Relaxed surfaces of Sc5SiSe5 (C2/m)

Miller indices refer to the conventional cell with roughly a = 12.2 Å, b = 5.5 Å, c = 7.7 Å, beta = 108.3°. A slab's termination, or an adsorbate's site, needn't be the most stable one. Unless it was free, the lattice is the bulk crystal's, which may come from another functional.

A (010) slab (15 Sc, 15 Se and 3 Si atoms), relaxed in RPBE:
33
Lattice="7.7835 0 0 -3.873 11.7234 0 0 0 20.4082" pbc="T T F"
Se -1.937 5.862 6.977
Se 1.891 2.035 7.367
Se 5.898 2.038 7.374
Si 1.955 5.862 7.398
Se -1.987 9.685 7.374
Se 2.02 9.688 7.367
Sc 0 0 7.622
Sc 0.022 3.992 7.577
Sc 3.852 3.955 7.573
Sc 3.889 7.731 7.577
Sc 0.059 7.768 7.573
Si 0 0 10.204
Se 3.892 0 10.204
Sc 1.939 1.863 10.204
Sc 5.837 1.856 10.204
Se -0.022 3.92 10.204
Se 3.913 3.881 10.204
Sc 1.955 5.862 10.204
Se -0.002 7.842 10.204
Se 3.932 7.804 10.204
Sc -1.927 9.867 10.204
Sc 1.971 9.861 10.204
Sc 0 0 12.786
Sc 0.022 3.992 12.831
Sc 3.852 3.955 12.835
Sc 3.889 7.731 12.831
Sc 0.059 7.768 12.835
Se 1.891 2.035 13.041
Se 5.898 2.038 13.034
Si 1.955 5.862 13.01
Se -1.987 9.685 13.034
Se 2.02 9.688 13.041
Se -1.937 5.862 13.431

A (010) slab with N added as an adsorbate (1 N, 15 Sc, 15 Se and 3 Si atoms), relaxed in RPBE with the first 22 atoms held:
34
Lattice="7.7835 0 0 -3.873 11.7234 0 0 0 20.4082" pbc="T T F"
Se -1.937 5.862 5.727
Se 1.891 2.035 6.117
Se 5.898 2.038 6.124
Si 1.955 5.862 6.148
Se -1.987 9.685 6.124
Se 2.02 9.688 6.117
Sc 0.022 3.992 6.327
Sc 3.852 3.955 6.323
Sc 3.889 7.731 6.327
Sc 0.059 7.768 6.323
Sc 0 0 6.372
Si 0 0 8.954
Se 3.892 0 8.954
Sc 1.939 1.863 8.954
Sc 5.837 1.856 8.954
Se -0.022 3.92 8.954
Se 3.913 3.881 8.954
Sc 1.955 5.862 8.954
Se -0.002 7.842 8.954
Se 3.932 7.804 8.954
Sc -1.927 9.867 8.954
Sc 1.971 9.861 8.954
Sc 7.696 0.035 11.547
Se 1.937 1.755 11.622
Sc -0.064 7.843 11.59
Sc 3.983 7.811 11.585
Sc 0.232 3.953 11.748
Se 2.011 9.699 11.742
Se 5.931 2.074 11.802
Sc 3.702 3.984 11.773
Si 1.943 6.096 11.835
Se -1.977 9.764 11.789
Se -1.929 5.907 12.242
N 1.979 4.522 12.644

A (010) slab with N added as an adsorbate (1 N, 15 Sc, 15 Se and 3 Si atoms), relaxed in RPBE with the first 22 atoms held:
34
Lattice="7.7835 0 0 -3.873 11.7234 0 0 0 20.4082" pbc="T T F"
Se -1.937 5.862 5.727
Se 1.891 2.035 6.117
Se 5.898 2.038 6.124
Si 1.955 5.862 6.148
Se -1.987 9.685 6.124
Se 2.02 9.688 6.117
Sc 0.022 3.992 6.327
Sc 3.852 3.955 6.323
Sc 3.889 7.731 6.327
Sc 0.059 7.768 6.323
Sc 0 0 6.372
Si 0 0 8.954
Se 3.892 0 8.954
Sc 1.939 1.863 8.954
Sc 5.837 1.856 8.954
Se -0.022 3.92 8.954
Se 3.913 3.881 8.954
Sc 1.955 5.862 8.954
Se -0.002 7.842 8.954
Se 3.932 7.804 8.954
Sc -1.927 9.867 8.954
Sc 1.971 9.861 8.954
N 1.38 0.064 10.014
Sc 0.045 4.013 11.63
Sc 3.922 3.958 11.623
Sc 3.936 7.706 11.612
Sc 0.129 7.763 11.615
Se 5.981 2.025 11.722
Si 2.003 5.874 11.715
Sc -3.549 11.71 11.675
Se 2.105 9.683 11.767
Se -1.911 9.506 12.085
Se 1.947 2.245 12.21
Se -1.896 5.822 12.233

A (010) slab with N added as an adsorbate (1 N, 15 Sc, 15 Se and 3 Si atoms), relaxed in RPBE with the first 22 atoms held:
34
Lattice="7.7835 0 0 -3.873 11.7234 0 0 0 20.4082" pbc="T T F"
Se -1.937 5.862 5.727
Se 1.891 2.035 6.117
Se 5.898 2.038 6.124
Si 1.955 5.862 6.148
Se -1.987 9.685 6.124
Se 2.02 9.688 6.117
Sc 0.022 3.992 6.327
Sc 3.852 3.955 6.323
Sc 3.889 7.731 6.327
Sc 0.059 7.768 6.323
Sc 0 0 6.372
Si 0 0 8.954
Se 3.892 0 8.954
Sc 1.939 1.863 8.954
Sc 5.837 1.856 8.954
Se -0.022 3.92 8.954
Se 3.913 3.881 8.954
Sc 1.955 5.862 8.954
Se -0.002 7.842 8.954
Se 3.932 7.804 8.954
Sc -1.927 9.867 8.954
Sc 1.971 9.861 8.954
N 1.962 5.858 11.042
Sc -0.001 0.004 11.549
Sc 0.171 4.135 11.597
Sc 3.643 4.197 11.597
Sc 0.24 7.546 11.599
Sc 3.724 7.592 11.599
Se 1.932 2.071 11.733
Se 5.999 2.123 11.719
Se -2.087 9.598 11.722
Se 1.971 9.663 11.732
Se 5.838 5.863 12.052
Si 1.942 5.87 12.9
